Relaxed surfaces of Ag16GaAl15Te8Se24 (P1)

Miller indices refer to the conventional cell with roughly a = 12.6 Å, b = 13.4 Å, c = 12.2 Å, alpha = 117.0°, beta = 62.5°, gamma = 102.1°. A slab's termination, or an adsorbate's site, needn't be the most stable one. Unless it was free, the lattice is the bulk crystal's, which may come from another functional.

A (1-32) slab (48 Ag, 45 Al, 3 Ga, 72 Se and 24 Te atoms), relaxed in r2SCAN with the first 64 atoms held:
192
Lattice="20.4098 0 0 8.4469 18.952 0 0 0 25.4561" pbc="T T F"
Se 16.055 0.648 11.518
Se 9.456 3.017 11.518
Se 2.855 5.386 11.515
Ag 5.532 5.583 11.55
Se 16.698 7.751 11.526
Se 10.068 10.123 11.518
Se 23.886 12.494 11.515
Se 17.291 14.857 11.515
Se 10.689 17.228 11.515
Ag 18.737 0.837 11.561
Ag 12.138 3.215 11.565
Ag 19.374 7.94 11.567
Ag 12.748 10.32 11.564
Ag 6.158 12.682 11.564
Ag 19.973 15.051 11.565
Ag 13.37 17.413 11.561
Se 6.135 0.836 11.848
Al 8.535 0.803 11.756
Al 1.937 3.171 11.757
Al 15.753 5.548 11.753
Al 9.152 7.908 11.756
Al 22.967 10.281 11.755
Al 16.363 12.647 11.762
Al 9.767 15.016 11.758
Al 23.581 17.387 11.754
Se 19.945 3.221 11.86
Se 13.351 5.597 11.856
Se 6.751 7.96 11.86
Se 20.566 10.328 11.862
Se 13.963 12.7 11.864
Se 7.366 15.067 11.861
Se 21.18 17.436 11.859
Se 2.812 2.07 13.706
Se 16.641 4.438 13.695
Se 10.046 6.805 13.697
Se 23.857 9.172 13.694
Se 17.257 11.537 13.697
Se 10.66 13.915 13.7
Se 24.472 16.281 13.694
Se 17.877 18.648 13.694
Ga 5.234 1.937 13.824
Ag 15.608 1.988 13.807
Al 19.036 4.28 13.824
Ag 9.014 4.353 13.811
Al 12.442 6.652 13.822
Ag 22.826 6.722 13.806
Al 5.843 9.019 13.825
Ag 16.223 9.081 13.801
Al 19.655 11.389 13.825
Ag 9.628 11.465 13.807
Al 13.056 13.76 13.828
Ag 23.446 13.828 13.81
Al 26.868 16.126 13.825
Ag 16.843 16.197 13.803
Al 20.272 18.496 13.821
Ag 10.241 18.572 13.799
Te 12.836 1.945 13.933
Te 6.243 4.336 13.923
Te 20.054 6.677 13.941
Te 13.452 9.054 13.933
Te 6.855 11.419 13.935
Te 20.67 13.788 13.937
Te 14.071 16.159 13.935
Te 27.88 18.526 13.934
Se 5.765 0.488 6.871
Se 19.579 2.855 6.871
Se 12.983 5.221 6.868
Se 6.381 7.597 6.869
Se 20.196 9.959 6.873
Se 13.59 12.335 6.869
Se 7 14.702 6.873
Se 20.808 17.072 6.872
Se 16.263 0.864 7.535
Se 9.667 3.23 7.534
Se 3.07 5.597 7.531
Se 16.878 7.963 7.522
Se 10.278 10.337 7.535
Se 24.093 12.708 7.531
Se 17.496 15.076 7.533
Se 10.899 17.445 7.534
Ag 15.29 5.812 7.848
Ag 8.068 1.079 7.863
Ag 21.879 3.445 7.868
Ag 8.681 8.185 7.866
Ag 22.499 10.555 7.86
Ag 15.888 12.925 7.864
Ag 9.301 15.294 7.867
Ag 23.11 17.666 7.863
Al 18.58 1.148 8.025
Al 11.985 3.514 8.023
Al 5.386 5.886 8.021
Al 19.196 8.242 8.014
Al 12.595 10.626 8.025
Al 6 12.992 8.023
Al 19.813 15.36 8.024
Al 13.217 17.729 8.023
Ag 5.443 1.458 9.287
Ag 19.244 3.83 9.284
Ag 12.653 6.203 9.277
Ag 6.05 8.568 9.285
Ag 19.873 10.927 9.288
Ag 13.263 13.307 9.286
Ag 27.077 15.676 9.286
Ag 20.48 18.045 9.286
Se 12.919 1.808 9.383
Se 6.324 4.176 9.376
Se 20.136 6.54 9.377
Se 13.519 8.916 9.388
Se 6.935 11.282 9.379
Se 20.75 13.65 9.379
Se 14.153 16.017 9.376
Se 27.965 18.389 9.379
Al 15.335 1.803 9.52
Al 8.739 4.17 9.518
Al 22.551 6.537 9.513
Ga 15.955 8.938 9.522
Al 9.35 11.276 9.518
Al 23.166 13.646 9.516
Al 16.568 16.013 9.517
Al 9.971 18.384 9.518
Te 2.658 1.784 9.687
Te 16.465 4.157 9.682
Te 9.871 6.524 9.683
Te 23.68 8.892 9.682
Te 17.095 11.282 9.677
Te 10.483 13.628 9.686
Te 24.296 16.001 9.68
Te 17.699 18.367 9.683
Se 5.957 0.716 15.787
Se 19.756 3.086 15.774
Se 13.158 5.452 15.769
Se 6.561 7.816 15.77
Se 20.373 10.187 15.77
Se 13.775 12.56 15.773
Se 7.173 14.925 15.773
Se 20.996 17.297 15.766
Se 16.302 0.853 16.149
Al 18.71 0.932 16.064
Se 9.699 3.194 16.147
Al 12.107 3.298 16.062
Se 3.099 5.563 16.147
Al 5.505 5.665 16.069
Se 16.913 7.935 16.145
Al 19.321 8.036 16.066
Se 10.315 10.306 16.146
Al 12.724 10.406 16.064
Se 24.125 12.655 16.129
Al 6.124 12.771 16.066
Se 17.534 15.045 16.145
Al 19.944 15.144 16.065
Se 10.934 17.415 16.141
Al 13.343 17.517 16.062
Ag 8.723 0.444 16.201
Ag 2.123 2.818 16.209
Ag 15.939 5.193 16.201
Ag 9.343 7.558 16.201
Ag 23.152 9.921 16.204
Ag 16.556 12.296 16.2
Ag 9.958 14.669 16.205
Ag 23.785 17.109 16.177
Ag 11.556 0.052 17.501
Al 1.517 0.166 17.477
Ag 4.952 2.41 17.522
Al 15.326 2.558 17.48
Ag 18.765 4.795 17.509
Al 8.729 4.903 17.476
Ag 12.168 7.162 17.506
Al 22.541 7.274 17.478
Ag 5.574 9.531 17.507
Al 15.944 9.644 17.475
Ag 19.389 11.904 17.507
Al 9.349 12.016 17.477
Ag 12.787 14.273 17.509
Ga 23.17 14.345 17.523
Ag 26.585 16.638 17.5
Al 16.564 16.755 17.474
Se 13.027 2.258 17.995
Se 6.428 4.617 17.995
Se 20.24 6.995 17.998
Se 13.642 9.361 17.995
Se 7.047 11.73 17.997
Se 20.834 14.098 18.011
Se 14.262 16.473 17.995
Se 28.07 18.832 17.993
Te 2.59 2.021 18.79
Te 16.407 4.409 18.788
Te 9.811 6.757 18.781
Te 23.628 9.123 18.785
Te 17.029 11.497 18.779
Te 10.429 13.87 18.784
Te 24.223 16.251 18.757
Te 17.649 18.605 18.784

A (1-32) slab (48 Ag, 45 Al, 3 Ga, 72 Se and 24 Te atoms), relaxed in r2SCAN with the first 64 atoms held:
192
Lattice="20.4098 0 0 8.4469 18.952 0 0 0 25.5138" pbc="T T F"
Se 2.776 1.843 11.518
Se 16.588 4.21 11.515
Se 9.988 6.575 11.518
Se 23.8 8.953 11.521
Se 17.203 11.319 11.515
Se 10.607 13.686 11.515
Se 24.399 16.06 11.527
Se 17.818 18.428 11.516
Al 5.173 1.69 11.643
Ag 15.556 1.76 11.627
Ag 8.954 4.119 11.622
Al 18.983 4.057 11.646
Al 12.385 6.427 11.646
Ag 22.768 6.503 11.628
Al 5.786 8.798 11.649
Ag 16.176 8.866 11.631
Ag 9.573 11.236 11.624
Al 19.599 11.164 11.646
Al 13.002 13.534 11.643
Ag 23.381 13.61 11.62
Ga 26.821 15.927 11.645
Ag 16.786 15.979 11.628
Ag 10.192 18.343 11.632
Al 20.214 18.27 11.645
Te 27.831 18.326 11.744
Te 12.784 1.715 11.762
Te 6.182 4.092 11.754
Te 19.995 6.457 11.756
Te 13.4 8.826 11.758
Te 6.801 11.197 11.756
Te 20.61 13.565 11.755
Te 14.014 15.935 11.754
Se 5.823 0.537 13.651
Ag 8.505 0.725 13.699
Se 19.637 2.9 13.65
Ag 1.91 3.094 13.701
Se 13.036 5.271 13.651
Ag 15.716 5.456 13.697
Se 6.439 7.643 13.654
Ag 9.12 7.833 13.697
Se 20.25 10.012 13.654
Ag 22.932 10.21 13.701
Se 13.649 12.381 13.65
Ag 16.326 12.578 13.685
Se 7.082 14.746 13.661
Ag 9.757 14.935 13.703
Se 20.861 17.118 13.654
Ag 23.542 17.315 13.7
Al 18.71 0.69 13.898
Al 12.114 3.059 13.893
Al 5.518 5.43 13.89
Al 19.329 7.798 13.892
Al 12.731 10.166 13.893
Al 6.137 12.543 13.889
Al 19.946 14.903 13.892
Al 13.351 17.276 13.89
Se 16.31 0.743 13.999
Se 9.712 3.11 13.997
Se 3.117 5.479 13.994
Se 16.929 7.831 13.983
Se 10.328 10.216 13.996
Se 24.144 12.592 13.992
Se 17.544 14.955 13.996
Se 10.95 17.323 13.998
Se 13.007 1.706 6.824
Se 6.402 4.083 6.832
Se 20.208 6.452 6.821
Se 13.62 8.811 6.827
Se 7.019 11.179 6.823
Se 20.838 13.55 6.826
Se 14.234 15.923 6.825
Se 28.055 18.288 6.814
Te 2.44 1.729 7.336
Te 16.25 4.097 7.334
Te 9.658 6.487 7.326
Te 23.463 8.834 7.337
Te 16.866 11.204 7.333
Te 10.263 13.572 7.334
Te 24.082 15.942 7.337
Te 17.483 18.311 7.332
Ag 5.123 2.16 7.948
Ga 8.397 4.298 7.946
Ag 18.932 4.523 7.948
Ag 12.332 6.886 7.949
Ag 19.547 11.627 7.947
Ag 12.947 13.997 7.946
Ag 26.771 16.359 7.932
Ag 20.165 18.732 7.946
Al 14.953 1.939 7.996
Al 22.154 6.682 7.994
Al 15.569 9.046 7.996
Ag 5.737 9.254 7.952
Al 8.966 11.415 7.997
Al 22.786 13.783 7.997
Al 16.183 16.155 7.996
Al 9.59 18.52 7.989
Ag 18.958 0.305 9.129
Ag 19.576 7.41 9.148
Ag 6.389 12.149 9.146
Ag 20.195 14.517 9.145
Ag 13.6 16.892 9.147
Ag 12.372 2.665 9.15
Ag 5.73 5.049 9.152
Ag 12.984 9.778 9.15
Se 16.147 0.428 9.379
Se 9.568 2.797 9.391
Se 2.933 5.169 9.379
Se 16.761 7.535 9.381
Se 10.163 9.901 9.376
Se 23.979 12.271 9.38
Se 17.378 14.644 9.379
Se 10.781 17.013 9.381
Al 8.509 0.614 9.554
Al 1.902 2.976 9.56
Al 15.718 5.347 9.557
Al 9.115 7.715 9.566
Al 22.932 10.085 9.56
Al 16.335 12.456 9.556
Al 9.737 14.824 9.558
Al 23.549 17.192 9.56
Se 7.327 14.737 9.741
Se 6.098 0.534 9.754
Se 19.903 2.897 9.756
Se 13.309 5.266 9.759
Se 6.707 7.633 9.763
Se 20.522 10.006 9.759
Se 13.925 12.375 9.755
Se 21.138 17.111 9.758
Se 13 1.883 15.792
Se 6.403 4.253 15.79
Se 20.217 6.62 15.788
Se 13.599 8.987 15.797
Se 7.017 11.357 15.787
Se 20.83 13.723 15.789
Se 14.235 16.096 15.789
Se 28.043 18.459 15.79
Al 8.811 4.214 15.949
Al 22.625 6.582 15.947
Ga 16.031 8.98 15.945
Al 9.425 11.318 15.948
Al 23.239 13.689 15.946
Al 16.643 16.06 15.948
Al 10.042 18.427 15.949
Te 2.747 1.826 16.043
Al 15.409 1.847 15.952
Te 16.561 4.198 16.042
Te 9.962 6.565 16.04
Te 23.775 8.934 16.039
Te 17.18 11.324 16.027
Te 10.579 13.668 16.05
Te 24.387 16.042 16.039
Te 17.792 18.412 16.042
Ag 5.609 1.628 16.173
Ag 19.42 3.997 16.172
Ag 12.825 6.362 16.174
Ag 6.224 8.733 16.176
Ag 20.037 11.093 16.178
Ag 13.439 13.473 16.177
Ag 27.247 15.821 16.166
Ag 20.653 18.211 16.177
Ag 18.673 1.278 17.502
Ag 12.074 3.652 17.506
Ag 5.475 6.015 17.507
Ag 19.285 8.369 17.521
Ag 12.691 10.76 17.499
Ag 6.095 13.125 17.502
Ag 19.914 15.495 17.501
Ag 13.304 17.862 17.503
Al 8.118 1.133 17.569
Al 21.929 3.501 17.566
Al 15.34 5.874 17.57
Al 8.733 8.237 17.567
Al 22.549 10.604 17.568
Al 15.943 12.98 17.569
Al 9.346 15.345 17.567
Al 23.164 17.715 17.569
Se 15.985 0.726 17.967
Se 9.386 3.096 17.966
Se 2.788 5.464 17.964
Se 16.608 7.837 17.978
Se 9.998 10.201 17.966
Se 23.814 12.57 17.963
Se 17.221 14.938 17.962
Se 10.617 17.307 17.964
Se 6.116 0.86 18.631
Se 19.928 3.228 18.63
Se 13.337 5.599 18.632
Se 6.733 7.965 18.633
Se 20.548 10.327 18.632
Se 13.946 12.706 18.637
Se 7.344 15.079 18.632
Se 21.163 17.444 18.635

A (112) slab (48 Ag, 45 Al, 3 Ga, 72 Se and 24 Te atoms), relaxed in r2SCAN with the first 64 atoms held:
192
Lattice="20.4079 0 0 -8.4526 18.9567 0 0 0 25.454" pbc="T T F"
Te 19.324 0.873 11.516
Te 5.501 3.239 11.516
Te 12.125 5.619 11.532
Te -1.704 7.98 11.516
Te 4.892 10.35 11.514
Te 11.487 12.719 11.517
Te -2.327 15.088 11.517
Te 4.272 17.458 11.515
Ag 1.69 0.834 11.643
Al 11.71 0.902 11.626
Al 18.309 3.27 11.628
Al 4.494 5.642 11.625
Ag 14.896 5.567 11.642
Ag 1.069 7.942 11.649
Al 11.087 8.014 11.623
Ag 7.665 10.303 11.645
Al -2.719 10.379 11.63
Al 3.876 12.748 11.626
Ag 14.258 12.667 11.639
Ag 0.445 15.042 11.648
Al 10.477 15.121 11.633
Ag 7.044 17.412 11.646
Al -3.34 17.489 11.625
Ag 8.27 3.184 11.66
Se 8.692 7.85 11.749
Se -5.737 17.347 11.74
Se 9.314 0.741 11.754
Se 15.913 3.113 11.753
Se 2.097 5.489 11.754
Se 15.293 10.22 11.753
Se 1.48 12.592 11.754
Se 8.079 14.964 11.754
Se 12.616 1.963 13.591
Se -1.195 4.332 13.592
Se 5.402 6.698 13.59
Se 11.997 9.065 13.592
Se -1.811 11.44 13.593
Se 4.783 13.813 13.586
Se 11.362 16.17 13.612
Se -2.429 18.549 13.588
Al 15.018 2.011 13.694
Al 1.206 4.384 13.695
Al 7.803 6.75 13.695
Al 14.399 9.119 13.695
Al 0.591 11.488 13.697
Al 7.185 13.858 13.692
Ga -6.618 16.242 13.714
Al -0.028 18.596 13.696
Ag 4.808 1.972 13.886
Se 2.127 2.171 13.934
Ag 11.4 4.344 13.886
Se 8.722 4.536 13.937
Ag -2.405 6.717 13.885
Se 15.321 6.906 13.935
Ag 4.199 9.083 13.884
Se 1.515 9.277 13.94
Ag 10.788 11.449 13.884
Se 8.106 11.645 13.933
Ag -3.03 13.82 13.888
Se -5.702 13.996 13.927
Ag 3.573 16.195 13.886
Se 0.892 16.383 13.935
Ag 10.168 18.551 13.876
Se 7.487 18.755 13.934
Te 9.083 0.795 6.668
Te 15.682 3.168 6.667
Te 1.868 5.532 6.668
Te 8.467 7.906 6.664
Te 15.06 10.271 6.668
Te 1.248 12.639 6.669
Te 7.849 15.012 6.672
Te -5.966 17.378 6.664
Se 12.295 5.31 7.446
Se 19.51 0.557 7.456
Se 5.703 2.931 7.456
Se -1.514 7.67 7.456
Se 5.081 10.037 7.453
Se 11.676 12.41 7.456
Se -2.135 14.776 7.457
Se 4.462 17.144 7.455
Ag 11.436 0.387 7.948
Ag 18.037 2.759 7.945
Ag 4.224 5.128 7.943
Ag 10.833 7.513 7.925
Ag -2.991 9.868 7.944
Ag 3.606 12.236 7.942
Ag 10.206 14.612 7.95
Ag -3.61 16.976 7.943
Al 1.405 0.275 7.971
Al 8.005 2.647 7.979
Al 14.598 5.025 7.966
Al 0.788 7.387 7.974
Al 7.383 9.757 7.972
Al 13.978 12.125 7.974
Al 0.167 14.493 7.976
Al 6.764 16.865 7.976
Ag 15.203 2.366 9.245
Ag 1.395 4.736 9.249
Ag 7.994 7.092 9.238
Ag 14.587 9.472 9.248
Ag 0.775 11.841 9.249
Ag -6.43 16.581 9.245
Ag 0.158 18.947 9.247
Se 2.372 1.988 9.299
Se 8.953 4.353 9.328
Se 15.569 6.728 9.304
Se 1.755 9.095 9.307
Se 8.348 11.465 9.307
Se -5.462 13.833 9.305
Ag 7.372 14.213 9.25
Se 1.135 16.201 9.308
Se 7.732 18.575 9.308
Al 4.78 1.885 9.384
Ga 11.382 4.267 9.41
Al -2.432 6.626 9.387
Al 4.163 8.995 9.386
Al 10.756 11.367 9.387
Al -3.054 13.733 9.388
Al 3.543 16.102 9.386
Al 10.14 18.473 9.389
Se 12.438 2.085 9.676
Se -1.383 4.471 9.681
Se 5.213 6.841 9.679
Se 11.808 9.214 9.68
Se -2.004 11.579 9.683
Se 4.593 13.948 9.679
Se 11.195 16.322 9.687
Se -2.62 18.689 9.678
Te 9.144 1.023 15.77
Te 15.735 3.397 15.767
Te 1.932 5.765 15.766
Te 8.518 8.141 15.766
Te 15.119 10.506 15.765
Te 1.306 12.877 15.768
Te 7.896 15.245 15.766
Te -5.905 17.618 15.789
Al 1.402 1.015 15.927
Al 8.014 3.376 15.936
Al 14.602 5.75 15.933
Al 0.797 8.118 15.936
Al 7.386 10.495 15.934
Al 13.982 12.859 15.932
Al 0.173 15.23 15.934
Al 6.767 17.6 15.931
Se 19.397 1.003 16.066
Se 5.599 3.347 16.076
Se 12.187 5.746 16.071
Se -1.62 8.111 16.074
Se 4.967 10.502 16.052
Se 11.567 12.85 16.072
Se -2.242 15.225 16.069
Se 4.352 17.596 16.071
Ag 11.924 1.356 16.166
Ag 18.515 3.72 16.165
Ag 4.724 6.022 16.151
Ag 11.3 8.458 16.169
Ag -2.507 10.828 16.166
Ag 4.085 13.211 16.166
Ag 10.672 15.56 16.182
Ag -3.123 17.939 16.16
Al 4.652 1.644 17.431
Al 11.251 4.04 17.43
Al -2.559 6.402 17.427
Al 10.633 11.143 17.43
Al -3.178 13.516 17.424
Al 3.418 15.887 17.428
Al 10.012 18.253 17.427
Ga 4.048 8.814 17.471
Ag 14.55 1.733 17.587
Ag 0.738 4.104 17.579
Ag 7.326 6.482 17.581
Ag 13.934 8.841 17.584
Ag 0.132 11.202 17.588
Ag 6.717 13.579 17.588
Ag -7.099 15.945 17.596
Ag -0.498 18.318 17.587
Se 2.335 1.941 17.916
Se 8.933 4.328 17.917
Se 15.53 6.689 17.917
Se 1.697 9.051 17.939
Se 8.315 11.428 17.92
Se -5.497 13.797 17.916
Se 1.1 16.168 17.919
Se 7.694 18.536 17.917
Se 12.249 2.33 18.581
Se -1.562 4.693 18.579
Se 5.018 7.038 18.566
Se 11.633 9.434 18.581
Se -2.173 11.809 18.574
Se 4.417 14.181 18.582
Se 11.01 16.547 18.587
Se -2.802 18.893 18.584

A (110) slab (32 Ag, 30 Al, 2 Ga, 48 Se and 16 Te atoms), relaxed in r2SCAN with the first 64 atoms held:
128
Lattice="12.3261 0 0 -0.2848 16.477 0 0 0 29.0088" pbc="T T F"
Te 5.873 4.456 11.307
Te 12.037 4.453 11.307
Al 4.293 10.536 11.336
Al 10.457 10.533 11.339
Se 0.032 0.242 11.387
Se 6.191 0.243 11.389
Ag 4.31 2.164 11.413
Ag 10.474 2.16 11.403
Al 4.234 6.481 11.405
Al 10.397 6.478 11.408
Se 5.56 8.487 11.396
Se 11.722 8.484 11.398
Se 5.731 12.452 11.54
Se 11.893 12.452 11.539
Ag 4.211 14.637 11.535
Ag 10.377 14.638 11.534
Al 1.355 0.086 13.386
Al 7.516 0.083 13.391
Se 2.968 6.265 13.443
Se 9.132 6.257 13.446
Te 2.65 10.48 13.362
Te 8.813 10.477 13.362
Se 8.494 14.509 13.449
Ag 1.088 8.188 13.467
Ag 7.255 8.182 13.462
Al 1.01 12.504 13.461
Al 7.172 12.501 13.462
Se 2.333 14.512 13.456
Se 2.79 2.003 13.591
Se 8.953 2.001 13.57
Ag 1.264 4.19 13.591
Ag 7.431 4.175 13.586
Te 5.876 0.026 15.418
Te 12.041 -0.001 15.417
Al 4.292 6.106 15.444
Al 10.457 6.097 15.447
Al 4.234 2.049 15.514
Ga 10.411 2.028 15.512
Se 5.556 4.057 15.507
Se 11.742 4.061 15.524
Se 5.906 12.287 15.501
Se 12.07 12.287 15.499
Ag 4.029 14.212 15.523
Ag 10.177 14.197 15.517
Se 5.735 8.019 15.641
Se 11.894 8.017 15.643
Ag 4.214 10.202 15.639
Ag 10.377 10.203 15.638
Te 8.814 6.047 17.472
Te 2.654 6.055 17.472
Al 1.066 12.128 17.501
Al 7.23 12.125 17.501
Se 2.97 1.834 17.555
Se 9.115 1.84 17.566
Ag 1.099 3.761 17.592
Ag 7.243 3.762 17.577
Al 1.007 8.073 17.568
Al 7.175 8.071 17.566
Se 2.332 10.079 17.555
Se 8.498 10.078 17.559
Se 2.507 14.042 17.7
Se 8.667 14.041 17.7
Ag 0.992 16.231 17.695
Ag 7.156 16.231 17.699
Te 5.953 8.944 6.678
Te 12.134 8.97 6.653
Se 6.358 4.61 7.149
Se 5.61 12.921 7.097
Se 11.759 12.922 7.086
Se 0.191 4.611 7.151
Se 6.045 0.358 7.46
Se 12.218 0.361 7.453
Ga 4.733 10.792 7.787
Al 10.942 10.811 7.82
Ag 4.913 6.669 7.873
Ag 11.099 6.695 7.865
Al 4.678 14.861 8.018
Al 10.844 14.869 8.014
Ag 4.839 2.777 8.064
Ag 11.005 2.772 8.064
Ag 0.876 8.424 9.13
Ag 7.049 8.374 9.136
Al 1.293 4.561 9.18
Al 7.458 4.559 9.181
Ag 0.972 12.427 9.243
Se 2.956 10.598 9.343
Se 9.149 10.602 9.328
Ag 7.156 12.441 9.258
Te 2.515 14.804 9.323
Te 8.685 14.815 9.321
Al 1.311 0.529 9.362
Al 7.468 0.531 9.364
Se 2.615 2.493 9.369
Se 8.777 2.492 9.363
Se 2.778 6.484 9.479
Se 8.955 6.474 9.472
Te 5.582 12.031 19.548
Te 11.745 12.032 19.547
Al 4.297 1.646 19.563
Al 10.457 1.647 19.56
Se 5.916 7.963 19.608
Se 12.077 7.961 19.612
Se 5.241 16.105 19.561
Se 11.404 16.107 19.558
Se 5.606 3.719 19.669
Se 11.773 3.716 19.671
Al 3.883 14.062 19.729
Al 10.047 14.062 19.726
Ag 4.106 5.998 19.855
Ag 10.27 5.991 19.85
Ag 3.658 9.991 19.878
Ag 9.823 9.991 19.884
Al 1.462 3.788 20.836
Al 7.623 3.79 20.832
Ag 1.278 15.796 20.883
Ag 7.444 15.796 20.881
Al 1.575 7.843 21.092
Al 7.737 7.844 21.092
Ag 1.636 11.739 21.221
Ag 7.799 11.74 21.222
Te 2.75 1.764 21.664
Te 8.91 1.767 21.662
Se 2.331 5.717 21.847
Se 8.493 5.718 21.843
Se 2.83 13.981 21.779
Se 8.996 13.981 21.778
Se 2.624 9.508 22.207
Se 8.785 9.508 22.21

A (1-10) slab (32 Ag, 30 Al, 2 Ga, 48 Se and 16 Te atoms), relaxed in r2SCAN with the first 64 atoms held:
128
Lattice="12.3261 0 0 0.2889 16.4823 0 0 0 29.0016" pbc="T T F"
Se 6.306 9.272 11.304
Se 12.473 9.275 11.306
Ag 1.667 11.46 11.303
Ag 7.826 11.455 11.31
Al 1.644 3.305 11.439
Al 7.805 3.301 11.437
Se 0.321 5.311 11.444
Se 6.48 5.308 11.445
Se 6.135 13.541 11.448
Ag 1.855 15.466 11.436
Ag 8.018 15.462 11.436
Te 6.165 1.275 11.534
Te 12.33 1.273 11.507
Al 1.588 7.36 11.504
Al 7.745 7.357 11.506
Se 12.299 13.544 11.451
Se 3.079 3.246 13.366
Se 9.242 3.267 13.363
Ag 4.599 5.431 13.362
Ag 10.763 5.44 13.358
Ga 10.7 1.333 13.537
Se 2.911 7.518 13.504
Se 9.07 7.523 13.506
Ag 4.789 9.443 13.484
Ag 10.953 9.443 13.483
Al 4.87 13.755 13.487
Al 11.031 13.759 13.489
Se 3.548 15.764 13.499
Se 9.693 15.753 13.506
Al 4.523 1.332 13.558
Te 3.226 11.734 13.584
Te 9.389 11.734 13.587
Se 6.306 13.702 15.415
Se 12.47 13.701 15.415
Ag 1.677 15.873 15.423
Ag 7.821 15.887 15.423
Ag 1.553 3.412 15.547
Ag 7.72 3.416 15.532
Al 1.642 7.732 15.541
Al 7.805 7.732 15.544
Se 5.845 1.492 15.56
Se 12.031 1.475 15.566
Te 6.162 5.71 15.64
Te 12.326 5.71 15.636
Se 0.319 9.739 15.551
Se 6.482 9.74 15.551
Al 1.584 11.787 15.61
Al 7.749 11.789 15.612
Se 3.08 7.679 17.467
Se 9.246 7.679 17.468
Ag 4.59 9.867 17.457
Ag 10.768 9.862 17.472
Al 4.58 1.71 17.598
Al 10.746 1.707 17.589
Se 3.257 3.717 17.606
Se 9.421 3.714 17.598
Se 9.072 11.946 17.615
Se 2.907 11.953 17.611
Ag 4.79 13.872 17.594
Ag 10.95 13.872 17.593
Al 4.523 5.766 17.666
Al 10.686 5.762 17.663
Te 3.232 16.166 17.701
Te 9.392 16.166 17.693
Se 6.187 4.737 6.796
Se 12.353 4.734 6.799
Se 0.326 0.944 7.15
Se 6.481 0.944 7.154
Se 5.987 9.211 7.224
Se 12.145 9.211 7.226
Te 6.353 13.474 7.339
Te 12.513 13.476 7.341
Ag 1.012 6.968 7.782
Ag 7.178 6.967 7.782
Al 1.078 3.069 7.912
Al 7.236 3.07 7.91
Ag 1.371 11.027 8.119
Ag 7.538 11.026 8.122
Al 1.484 15.497 8.16
Al 7.643 15.498 8.163
Ag 10.865 1.225 9.135
Ag 5.15 5.224 9.122
Ag 11.312 5.225 9.124
Ag 4.711 1.219 9.154
Al 4.933 9.294 9.274
Al 11.095 9.295 9.279
Se 3.492 15.426 9.34
Se 9.653 15.43 9.338
Se 2.9 3.186 9.395
Se 9.059 3.191 9.39
Se 3.576 11.338 9.438
Se 9.739 11.341 9.445
Al 4.806 13.356 9.442
Al 10.968 13.36 9.445
Te 3.231 7.265 9.454
Te 9.393 7.266 9.459
Se 6.036 1.719 19.525
Se 12.197 1.712 19.521
Te 6.302 10.042 19.648
Al 1.633 12.231 19.637
Al 7.795 12.25 19.64
Se 0.329 14.197 19.637
Se 6.485 14.21 19.639
Se 5.832 5.839 19.676
Se 11.991 5.829 19.675
Te 12.471 10.026 19.683
Ag 1.686 7.637 19.77
Ag 7.838 7.665 19.765
Al 1.645 16.271 19.825
Al 7.81 16.278 19.822
Ag 1.778 3.639 19.873
Ag 7.952 3.643 19.867
Ag 4.241 14.453 20.94
Ag 10.425 14.484 20.933
Ga 4.184 10.1 21.017
Al 10.304 10.096 20.977
Ag 3.892 1.926 21.129
Ag 10.057 1.923 21.13
Al 4.04 6.042 21.185
Al 10.199 6.039 21.185
Se 9.219 12.067 21.542
Se 3.048 12.075 21.556
Se 2.758 16.328 21.847
Se 8.919 16.327 21.848
Se 3.21 8.146 21.924
Se 9.384 8.153 21.914
Te 2.841 4.201 22.345
Te 9.005 4.196 22.344
